Relaxed crystal structures

Cr7Se8 (C2/m), relaxed in PBE:
{"group": "C2/m", "cell": {"a": 11.881, "b": 7.52, "c": 8.568, "beta": 132.55}, "sites": [["Cr", "2a", 0, 0, 0], ["Cr", "4f", 0.25, 0.25, 0.5], ["Cr", "4h", 0, 0.272, 0.5], ["Cr", "4i", 0.2671, 0, 0.0192], ["Se", "4i", 0.029, 0, 0.328], ["Se", "4i", 0.4477, 0, 0.6657], ["Se", "8j", 0.2124, 0.2472, 0.1667]]}

Cs2Cr3Se4 (Fmm2), relaxed in PBE:
{"group": "Fmm2", "cell": {"a": 10.706, "b": 16.179, "c": 6.397}, "sites": [["Cs", "8c", 0, 0.1681, 0], ["Cr", "4a", 0, 0, 0.4663], ["Cr", "8d", 0.2382, 0, 0.2504], ["Se", "16e", 0.1681, 0.1063, 0.5091]]}

CsCr3Se3 (P63/m), relaxed in PBE:
{"group": "P6_3/m", "cell": {"a": 9.659, "c": 4.181}, "sites": [["Cs", "2c", "1/3", "2/3", 0.25], ["Cr", "6h", 0.0217, 0.1545, 0.25], ["Se", "6h", 0.3172, 0.2721, 0.25]]}

BaCrSeS (P21/m), relaxed in PBE:
{"group": "P2_1/m", "cell": {"a": 6.619, "b": 5.386, "c": 6.676, "beta": 114.76}, "sites": [["Ba", "2e", 0.3377, 0.25, 0.6351], ["Cr", "2a", 0, 0, 0], ["Se", "2e", 0.3528, 0.25, 0.1344], ["S", "2e", 0.8702, 0.25, 0.6744]]}

BaCrTeSe (P21/m), relaxed in PBE:
{"group": "P2_1/m", "cell": {"a": 7.045, "b": 5.607, "c": 7.053, "beta": 114.25}, "sites": [["Ba", "2e", 0.3247, 0.25, 0.6185], ["Cr", "2a", 0, 0, 0], ["Te", "2e", 0.3613, 0.25, 0.1285], ["Se", "2e", 0.8727, 0.25, 0.6711]]}

Cs2Cr2Se3 (P21/m), relaxed in PBE:
{"group": "P2_1/m", "cell": {"a": 11.626, "b": 5.43, "c": 7.916, "beta": 86.02}, "sites": [["Cs", "2e", 0.1579, 0.25, 0.5597], ["Cs", "2e", 0.517, 0.25, 0.7989], ["Cr", "4f", 0.1527, -0.0113, 0.0005], ["Se", "2e", -0.0033, 0.25, 0.1612], ["Se", "2e", 0.2917, 0.25, 0.1436], ["Se", "2e", 0.7001, 0.25, 0.1787]]}

CsAlCr2Se4 (F222), relaxed in PBE:
{"group": "F222", "cell": {"a": 5.112, "b": 12.836, "c": 15.703}, "sites": [["Cs", "4a", 0, 0, 0], ["Al", "4d", 0.25, 0.25, 0.75], ["Cr", "8i", 0.25, 0.0058, 0.25], ["Se", "16k", 0.0188, 0.1298, 0.6597]]}

BaSrCr2Se4 (Pmmn), relaxed in PBE:
{"group": "Pmmn", "origin": 2, "cell": {"a": 7.241, "b": 5.479, "c": 11.071}, "sites": [["Sr", "2a", 0.25, 0.25, 0.1027], ["Ba", "2b", 0.25, 0.75, 0.3951], ["Cr", "4e", 0.25, 0.0036, 0.7573], ["Se", "4f", 0.492, 0.25, 0.8664], ["Se", "4f", 0.5098, 0.25, 0.3492]]}

BaCrSe2 (Pnma), relaxed in PBE:
{"group": "Pnma", "cell": {"a": 12.569, "b": 5.476, "c": 6.71}, "sites": [["Ba", "4c", 0.8257, 0.25, 0.5014], ["Cr", "4a", 0, 0, 0], ["Se", "4c", 0.0614, 0.25, 0.291], ["Se", "4c", 0.8313, 0.25, 1.0032]]}
